Relaxed structures: Cmcm Pd3S(001) on Fm-3m Cu(111)

4 cells of Pd3S(001) on 14 of Cu(111), with [1-30] along [11-2]; the film is strained by +1.2% and −3.3% in the plane and +2.2% along its normal. The learned potential PET-MAD placed the film on the substrate, for up to three pairs of terminations. DFT then relaxed up to 6 Å on each side of the interface, with the rest of the substrate held and the rest of the film rigid, and the same atoms of each slab alone.

The interface (84 Cu, 48 Pd and 16 S atoms), relaxed in r2SCAN+rVV10:
148
Lattice="-7.5718 -4.3716 0 2.5239 -8.7432 0 0 0 38.4" pbc="T T F"
Cu -5.047 -10.205 7.452
Cu -2.523 -10.205 7.452
Cu -6.309 -8.019 7.452
Cu -3.785 -8.019 7.452
Cu -1.261 -8.019 7.452
Cu 1.262 -8.019 7.452
Cu -5.047 -5.834 7.452
Cu -2.523 -5.834 7.452
Cu 0.001 -5.834 7.452
Cu -6.309 -3.648 7.452
Cu -3.785 -3.648 7.452
Cu -1.261 -3.648 7.452
Cu -2.523 -1.462 7.452
Cu 0.001 -1.462 7.452
Cu -5.048 -11.663 9.479
Cu -3.786 -9.477 9.479
Cu -1.262 -9.477 9.479
Cu -5.048 -7.291 9.479
Cu -2.524 -7.291 9.479
Cu 0 -7.291 9.479
Cu -6.31 -5.106 9.479
Cu -3.786 -5.105 9.479
Cu -1.262 -5.105 9.479
Cu 1.262 -5.106 9.479
Cu -5.048 -2.92 9.479
Cu -2.524 -2.92 9.479
Cu 0 -2.92 9.479
Cu -1.262 -0.734 9.479
Cu -3.781 -10.927 11.512
Cu -5.043 -8.741 11.512
Cu -2.519 -8.741 11.512
Cu 0.005 -8.741 11.512
Cu -6.305 -6.555 11.512
Cu -3.781 -6.555 11.512
Cu -1.257 -6.555 11.512
Cu 1.267 -6.555 11.512
Cu -7.567 -4.369 11.512
Cu -5.043 -4.369 11.512
Cu -2.519 -4.369 11.512
Cu 0.005 -4.369 11.512
Cu -3.781 -2.184 11.512
Cu -1.257 -2.184 11.512
Cu -5.051 -10.199 13.577
Cu -2.527 -10.201 13.564
Cu -0.004 -10.201 13.57
Cu -6.315 -8.015 13.563
Cu -3.784 -8.02 13.56
Cu -1.263 -8.016 13.564
Cu 1.26 -8.02 13.555
Cu -5.047 -5.825 13.558
Cu -2.522 -5.832 13.576
Cu -0.003 -5.823 13.569
Cu -1.267 -3.651 13.567
Cu -6.315 -3.646 13.558
Cu -3.791 -3.645 13.557
Cu -0.002 -1.466 13.56
Cu -5.039 -11.658 15.609
Cu -3.764 -9.453 15.638
Cu -1.263 -9.452 15.618
Cu -5.026 -7.272 15.579
Cu -2.51 -7.291 15.628
Cu 0.02 -7.274 15.586
Cu -6.314 -5.083 15.605
Cu -3.768 -5.083 15.613
Cu 1.266 -5.07 15.631
Cu -5.049 -2.915 15.594
Cu -2.518 -2.908 15.607
Cu -0.01 -2.927 15.617
Cu -1.234 -0.725 15.611
Cu -1.251 -5.078 15.66
Cu -6.311 -6.566 17.542
Cu -3.763 -10.908 17.626
Cu -1.301 -10.939 17.582
Cu -5.011 -8.703 17.644
Cu 0.035 -8.748 17.596
Cu -1.195 -6.57 17.606
Cu -3.76 -6.512 17.633
Cu 1.287 -6.53 17.607
Cu -5.056 -4.405 17.643
Cu -7.565 -4.367 17.744
Cu -2.516 -4.346 17.704
Cu -1.268 -2.147 17.66
Cu -2.517 -8.747 17.788
Cu -0.003 -4.389 17.798
S -6.229 -8.165 19.744
Pd -0.49 -10.102 19.836
Pd -4.939 -10.159 19.853
S -1.796 -8.145 19.898
Pd 0.424 -7.47 19.861
Pd -1.828 -5.765 19.909
Pd -6.199 -5.72 19.883
S -3.033 -3.758 19.9
Pd -5.225 -3.065 19.872
S -4.923 -12.505 19.967
Pd -4.025 -7.494 19.956
Pd -0.84 -3.068 20.01
Pd -2.743 -9.517 21.5
Pd -4.044 -5.103 21.502
Pd 0.41 -5.141 21.452
Pd -0.892 -0.726 21.532
Pd -2.78 -7.134 23.047
Pd 0.375 -2.774 23.042
S -3.734 -10.819 23.118
Pd -4.997 -8.823 23.064
Pd -0.583 -8.815 23.108
Pd 1.638 -7.126 23.097
S -4.999 -6.45 23.108
S -0.574 -6.437 23.094
Pd -6.258 -4.455 23.098
Pd -1.833 -4.458 23.067
Pd -4.038 -2.768 23.11
S -1.846 -2.079 23.128
Pd -2.751 -9.462 24.695
Pd -4.013 -5.09 24.695
Pd 0.404 -5.09 24.695
Pd -0.858 -0.718 24.695
S -4.924 -12.488 26.29
Pd -4.934 -10.134 26.304
Pd -0.517 -10.134 26.304
S -6.186 -8.117 26.29
S -1.769 -8.117 26.29
Pd -4.002 -7.443 26.302
Pd 0.415 -7.443 26.302
Pd -6.196 -5.762 26.304
Pd -1.779 -5.762 26.304
S -3.031 -3.745 26.29
Pd -5.264 -3.072 26.302
Pd -0.847 -3.072 26.302
Pd -2.744 -9.449 27.903
Pd -4.006 -5.078 27.903
Pd 0.411 -5.078 27.903
Pd -0.851 -0.706 27.903
Pd -2.724 -7.047 29.449
Pd 1.693 -7.047 29.449
Pd -3.986 -2.676 29.449
Pd 0.431 -2.676 29.449
Pd -4.949 -8.72 29.454
Pd -0.532 -8.72 29.454
Pd -6.211 -4.348 29.454
Pd -1.794 -4.348 29.454
S -3.708 -10.759 29.589
S -4.97 -6.388 29.589
S -0.553 -6.387 29.589
S -1.815 -2.016 29.589
Pd -2.695 -9.359 31.007
Pd -3.957 -4.988 31.007
Pd 0.46 -4.988 31.007
Pd -0.802 -0.616 31.007

The strained slab of Cmcm Pd3S(001) alone (48 Pd and 16 S atoms), relaxed in r2SCAN+rVV10:
64
Lattice="-7.5718 -4.3716 0 2.5239 -8.7432 0 0 0 25.6" pbc="T T F"
S -5.007 -12.604 7.12
S -6.269 -8.232 7.12
S -1.852 -8.232 7.12
S -3.114 -3.861 7.12
Pd -5.039 -10.26 7.468
Pd -0.622 -10.26 7.466
Pd -4.095 -7.557 7.511
Pd 0.322 -7.557 7.511
Pd -6.301 -5.889 7.467
Pd -1.884 -5.889 7.466
Pd -5.356 -3.185 7.509
Pd -0.94 -3.185 7.51
Pd -2.788 -9.506 8.898
Pd -4.05 -5.133 8.898
Pd 0.366 -5.133 8.898
Pd -0.895 -0.762 8.898
Pd -4.998 -8.796 10.444
Pd -0.581 -8.796 10.445
Pd -2.781 -7.126 10.444
Pd 1.636 -7.125 10.444
Pd -6.261 -4.424 10.445
Pd -1.844 -4.424 10.445
Pd -4.043 -2.754 10.445
Pd 0.374 -2.754 10.445
S -3.743 -10.789 10.544
S -5.005 -6.418 10.544
S -0.589 -6.418 10.544
S -1.85 -2.046 10.544
Pd -2.742 -9.438 12.103
Pd -4.004 -5.066 12.103
Pd 0.413 -5.066 12.103
Pd -0.849 -0.695 12.103
S -4.915 -12.464 13.697
Pd -4.925 -10.11 13.711
Pd -0.508 -10.11 13.711
S -6.177 -8.093 13.697
S -1.76 -8.093 13.697
Pd -3.993 -7.42 13.71
Pd 0.424 -7.42 13.71
Pd -6.187 -5.739 13.711
Pd -1.77 -5.739 13.711
S -3.022 -3.721 13.697
Pd -5.255 -3.048 13.71
Pd -0.838 -3.048 13.71
Pd -2.735 -9.425 15.31
Pd -3.997 -5.054 15.31
Pd 0.42 -5.054 15.31
Pd -0.842 -0.682 15.31
Pd -4.94 -8.696 16.862
Pd -0.523 -8.696 16.862
Pd -2.715 -7.024 16.856
Pd 1.702 -7.024 16.856
Pd -6.202 -4.325 16.862
Pd -1.785 -4.325 16.862
Pd -3.977 -2.652 16.856
Pd 0.44 -2.652 16.856
S -3.699 -10.735 16.996
S -4.961 -6.364 16.996
S -0.544 -6.364 16.996
S -1.806 -1.992 16.996
Pd -2.686 -9.335 18.414
Pd -3.948 -4.964 18.414
Pd 0.469 -4.964 18.414
Pd -0.793 -0.592 18.414

The interface (84 Cu, 48 Pd and 16 S atoms), relaxed in r2SCAN+rVV10:
148
Lattice="-7.5718 -4.3716 0 2.5239 -8.7432 0 0 0 38.4" pbc="T T F"
Cu -5.047 -10.205 7.692
Cu -2.523 -10.205 7.692
Cu -6.309 -8.019 7.692
Cu -3.785 -8.019 7.692
Cu -1.261 -8.019 7.692
Cu 1.262 -8.019 7.692
Cu -5.047 -5.834 7.692
Cu -2.523 -5.834 7.692
Cu 0.001 -5.834 7.692
Cu -6.309 -3.648 7.692
Cu -3.785 -3.648 7.692
Cu -1.261 -3.648 7.692
Cu -2.523 -1.462 7.692
Cu 0.001 -1.462 7.692
Cu -5.048 -11.663 9.72
Cu -3.786 -9.477 9.72
Cu -1.262 -9.477 9.72
Cu -5.048 -7.291 9.72
Cu -2.524 -7.291 9.72
Cu 0 -7.291 9.72
Cu -6.31 -5.106 9.72
Cu -3.786 -5.105 9.72
Cu -1.262 -5.105 9.72
Cu 1.262 -5.106 9.72
Cu -5.048 -2.92 9.72
Cu -2.524 -2.92 9.72
Cu 0 -2.92 9.72
Cu -1.262 -0.734 9.72
Cu -3.781 -10.927 11.752
Cu -5.043 -8.741 11.752
Cu -2.519 -8.741 11.752
Cu 0.005 -8.741 11.752
Cu -6.305 -6.555 11.752
Cu -3.781 -6.555 11.752
Cu -1.257 -6.555 11.752
Cu 1.267 -6.555 11.752
Cu -7.567 -4.369 11.752
Cu -5.043 -4.369 11.752
Cu -2.519 -4.369 11.752
Cu 0.005 -4.369 11.752
Cu -3.781 -2.184 11.752
Cu -1.257 -2.184 11.752
Cu -5.046 -10.211 13.8
Cu -2.531 -10.209 13.821
Cu -0.015 -10.195 13.805
Cu -6.322 -8.026 13.803
Cu -3.803 -8.028 13.818
Cu -1.275 -8.027 13.811
Cu 1.266 -8.018 13.79
Cu -5.058 -5.844 13.809
Cu -2.545 -5.844 13.796
Cu -0.002 -5.837 13.776
Cu -6.307 -3.656 13.815
Cu -3.797 -3.648 13.807
Cu -1.274 -3.64 13.792
Cu -0.006 -1.461 13.804
Cu 1.269 -9.446 15.835
Cu 0.022 -7.292 15.807
Cu -1.252 -5.104 15.778
Cu 1.281 -5.121 15.83
Cu -2.527 -2.891 15.842
Cu 0.003 -2.911 15.843
Cu -5.019 -11.662 15.854
Cu -3.775 -9.472 15.873
Cu -1.269 -9.474 15.898
Cu -5.062 -7.287 15.874
Cu -2.531 -7.294 15.861
Cu -6.306 -5.112 15.868
Cu -3.785 -5.098 15.852
Cu -5.033 -2.917 15.884
Cu -1.183 -6.548 17.787
Cu -2.426 -4.363 17.812
Cu 0.035 -4.413 17.806
Cu -1.257 -2.11 17.83
Cu -3.782 -10.9 17.91
Cu -5.066 -8.776 17.885
Cu -0.011 -8.753 17.897
Cu -6.335 -6.594 17.948
Cu 1.289 -6.607 17.877
Cu -3.814 -6.54 17.906
Cu -7.538 -4.375 17.912
Cu -5.08 -4.385 17.919
Cu -2.537 -8.728 17.98
Cu -3.783 -2.211 17.99
Pd -2.318 -6.977 19.906
Pd -3.63 -4.764 19.942
Pd -0.833 -3.336 19.948
Pd 1.315 -8.229 20.08
Pd -2.882 -11.554 20.194
Pd -1.17 -9.36 20.21
Pd 0.818 -5.466 20.158
Pd -6.486 -5.302 20.184
Pd -4.07 -8.955 20.257
S -5.991 -7.518 20.584
S -2.968 -2.695 20.697
S -4.861 -10.998 21.067
S -0.585 -7.247 21.359
Pd -4.461 -6.437 21.894
Pd -1.582 -5.228 21.896
Pd -1.372 -1.69 21.984
Pd -2.343 -8.204 22.584
Pd 0.74 -3.877 22.576
Pd -3.795 -3.733 22.562
Pd 2.168 -8.018 22.754
Pd -1.123 -10.192 24.198
S -3.354 -9.514 24.229
S 1.07 -9.499 24.231
Pd -6.821 -5.875 24.179
S -4.643 -5.135 24.218
Pd -0.201 -7.514 24.321
S -0.208 -5.153 24.291
Pd -1.497 -3.184 24.329
Pd -3.332 -11.856 24.413
Pd -5.552 -10.171 24.372
Pd -4.629 -7.546 24.375
Pd -2.437 -5.858 24.401
Pd -2.391 -8.19 25.897
Pd 2.025 -8.19 25.897
Pd -3.653 -3.819 25.897
Pd 0.763 -3.819 25.897
S -4.571 -11.225 27.491
Pd -2.386 -10.55 27.505
Pd -4.578 -8.869 27.512
Pd -0.162 -8.869 27.512
S -5.833 -6.853 27.491
S -1.416 -6.853 27.491
Pd -3.648 -6.178 27.505
Pd 0.769 -6.178 27.505
Pd -5.84 -4.498 27.512
Pd -1.424 -4.498 27.512
S -2.678 -2.482 27.491
Pd -0.493 -1.807 27.505
Pd -2.38 -8.164 29.118
Pd 2.037 -8.164 29.118
Pd -3.642 -3.793 29.118
Pd 0.775 -3.793 29.118
Pd -3.304 -11.807 30.626
Pd -5.494 -10.123 30.562
Pd -1.077 -10.123 30.562
Pd -4.566 -7.436 30.626
Pd -0.149 -7.436 30.626
Pd -6.756 -5.752 30.562
Pd -2.339 -5.751 30.562
Pd -1.411 -3.064 30.626
S -3.315 -9.464 30.812
S 1.102 -9.464 30.812
S -4.577 -5.093 30.812
S -0.16 -5.093 30.812

The strained slab of Cmcm Pd3S(001) alone (48 Pd and 16 S atoms), relaxed in r2SCAN+rVV10:
64
Lattice="-7.5718 -4.3716 0 2.5239 -8.7432 0 0 0 24" pbc="T T F"
Pd -2.147 -9.506 6.732
Pd -3.406 -5.134 6.734
Pd 1.009 -5.134 6.728
Pd -0.251 -0.763 6.736
S -5.309 -11.483 6.827
S -6.576 -7.113 6.825
S -2.157 -7.112 6.824
S -3.417 -2.74 6.826
Pd 0.059 -7.721 7.146
Pd -4.36 -7.718 7.165
Pd -5.62 -3.345 7.181
Pd -1.206 -3.343 7.199
Pd -4.394 -10.066 8.512
Pd 0.015 -10.058 8.512
Pd -5.652 -5.702 8.512
Pd -1.227 -5.711 8.511
Pd -2.327 -8.171 9.113
Pd 2.088 -8.166 9.11
Pd -3.585 -3.795 9.11
Pd 0.834 -3.801 9.112
S -3.363 -9.574 10.614
S 1.054 -9.573 10.612
S -4.624 -5.201 10.612
S -0.207 -5.203 10.614
Pd -3.337 -11.931 10.672
Pd -4.599 -7.56 10.68
Pd -0.183 -7.56 10.678
Pd -1.442 -3.187 10.673
Pd -5.564 -10.263 10.986
Pd -1.147 -10.263 10.987
Pd -6.826 -5.889 10.983
Pd -2.409 -5.888 10.981
Pd -2.428 -8.257 12.338
Pd 1.988 -8.257 12.338
Pd -3.69 -3.885 12.338
Pd 0.726 -3.885 12.338
S -4.608 -11.292 13.932
Pd -2.423 -10.617 13.946
S -5.87 -6.92 13.932
S -1.453 -6.92 13.932
Pd -3.685 -6.245 13.946
Pd 0.732 -6.245 13.946
S -2.715 -2.549 13.932
Pd -0.53 -1.874 13.946
Pd -4.615 -8.936 13.953
Pd -0.199 -8.936 13.953
Pd -5.877 -4.565 13.953
Pd -1.461 -4.565 13.953
Pd -2.417 -8.231 15.559
Pd 2 -8.231 15.559
Pd -3.679 -3.859 15.559
Pd 0.738 -3.859 15.559
Pd -5.531 -10.19 17.003
Pd -1.114 -10.19 17.003
Pd -6.793 -5.818 17.003
Pd -2.376 -5.818 17.003
Pd -3.341 -11.874 17.067
Pd -4.603 -7.503 17.067
Pd -0.186 -7.503 17.067
Pd -1.448 -3.131 17.067
S -3.352 -9.531 17.253
S 1.065 -9.531 17.253
S -4.614 -5.159 17.253
S -0.197 -5.159 17.253
